Relaxed structures from a DFT study of the aqueous cleavage of the Si-Si bond of Si(OSiH3)(SiH3)2-SiH3 (a cluster model of silicon under its native oxide) by OH⁻; 3 further explicit waters

They can include metastable forms and fragments. Learned potentials proposed many of the starting structures.

The reactants' complex (19 H, 5 O and 5 Si atoms, charge -1, singlet), relaxed in B3LYP-D4 in a continuum of water:
29
pbc="F F F"
Si 1.787 -0.522 2.192
O 1.117 -0.569 0.677
Si 1.178 0.318 -0.744
Si 0.013 2.345 -0.489
Si 0.26 -0.948 -2.498
Si 3.423 0.797 -1.269
O -3.756 0.335 -1.254
O -1.022 -2.551 0.493
O -1.625 0.672 2.649
O -2.929 -0.803 0.939
H 3.202 -0.96 2.107
H 1.736 0.857 2.731
H 1.02 -1.448 3.052
H 0.17 3.13 -1.743
H -1.433 2.121 -0.243
H 0.575 3.136 0.638
H 0.644 -0.278 -3.77
H 0.818 -2.325 -2.498
H -1.222 -1.023 -2.438
H 3.467 1.686 -2.46
H 4.087 1.489 -0.131
H 4.184 -0.444 -1.569
H -3.43 -0.117 -0.401
H -1.781 -1.901 0.664
H -0.226 -2 0.578
H -3.11 0.08 -1.929
H -1.32 0.067 3.34
H -3.682 -1.227 1.374
H -2.146 0.084 2

The products' complex (19 H, 5 O and 5 Si atoms, charge -1, singlet), relaxed in B3LYP-D4 in a continuum of water:
29
pbc="F F F"
Si -0.06 2.235 -1.87
O 0.121 0.752 -1.193
Si 0.91 -0.143 -0.026
Si 3.058 0.823 0.236
Si 1.13 -2.297 -0.973
Si -2.884 -0.556 -1.636
O 0.114 -0.162 1.365
O -1.148 -2.381 2.079
O -1.903 1.552 1.749
O 1.322 0.639 3.589
H -1.032 3.047 -1.096
H 1.246 2.943 -1.895
H -0.558 2.067 -3.255
H 3.886 0.026 1.185
H 2.986 2.213 0.772
H 3.809 0.887 -1.051
H 1.874 -3.209 -0.058
H -0.18 -2.938 -1.271
H 1.897 -2.244 -2.251
H -2.97 0.907 -1.413
H -4.247 -1.075 -1.921
H -2.008 -0.841 -2.797
H -0.682 -1.54 1.797
H -1.842 -2.503 1.414
H -2.358 -1.223 -0.424
H -2.245 1.781 0.873
H -1.151 0.92 1.569
H 2.031 0 3.752
H 0.882 0.319 2.749

An intermediate (19 H, 5 O and 5 Si atoms, charge -1, singlet), relaxed in B3LYP-D4 in a continuum of water:
29
pbc="F F F"
Si -1.881 -3.261 -0.745
O -1.595 -1.973 0.197
Si -0.311 -0.657 0.431
Si 1.521 -2.123 0.226
Si -1.217 0.407 -1.457
Si -1.259 -0.298 2.549
O 0.937 0.776 0.634
O 1.547 4.065 -1.239
O 2.616 1.455 -1.342
O -0.227 3.185 0.775
H -3.19 -3.134 -1.447
H -0.831 -3.438 -1.79
H -1.927 -4.521 0.051
H 2.555 -1.828 1.262
H 2.208 -1.97 -1.09
H 1.179 -3.571 0.358
H -1.32 -0.57 -2.582
H -2.616 0.843 -1.172
H -0.497 1.598 -1.988
H -0.541 0.696 3.401
H -2.665 0.19 2.426
H -1.331 -1.563 3.339
H 1.492 0.69 1.425
H 1.976 3.191 -1.376
H 0.894 3.88 -0.528
H 2.355 0.957 -2.131
H 1.99 1.148 -0.625
H -0.064 3.543 1.66
H 0.204 2.283 0.777

An intermediate (19 H, 5 O and 5 Si atoms, charge -1, singlet), relaxed in B3LYP-D4 in a continuum of water:
29
pbc="F F F"
Si -1.642 2.034 1.651
O -0.146 1.495 1.218
Si 0.71 0.152 0.766
Si 2.755 0.902 -0.108
Si 0.937 -1.243 2.653
Si -2.426 -2.216 1.04
O -0.099 -0.639 -0.449
O 1.092 0.934 -3.962
O 1.376 -1.586 -2.675
O -1.17 1.017 -2.405
H -2.633 1.689 0.604
H -1.562 3.506 1.799
H -2.052 1.425 2.939
H 2.55 1.704 -1.344
H 3.443 1.757 0.896
H 3.643 -0.247 -0.426
H -0.296 -1.272 3.483
H 1.283 -2.633 2.254
H 2.043 -0.731 3.513
H -2.11 -3.407 1.934
H -3.166 -1.37 2.066
H -3.639 -2.797 0.325
H -0.883 -1.227 -0.068
H 0.275 1.08 -3.424
H 1.759 1.507 -3.555
H 1.357 -0.754 -3.196
H 0.851 -1.363 -1.879
H -1.403 1.851 -1.969
H -0.849 0.432 -1.68
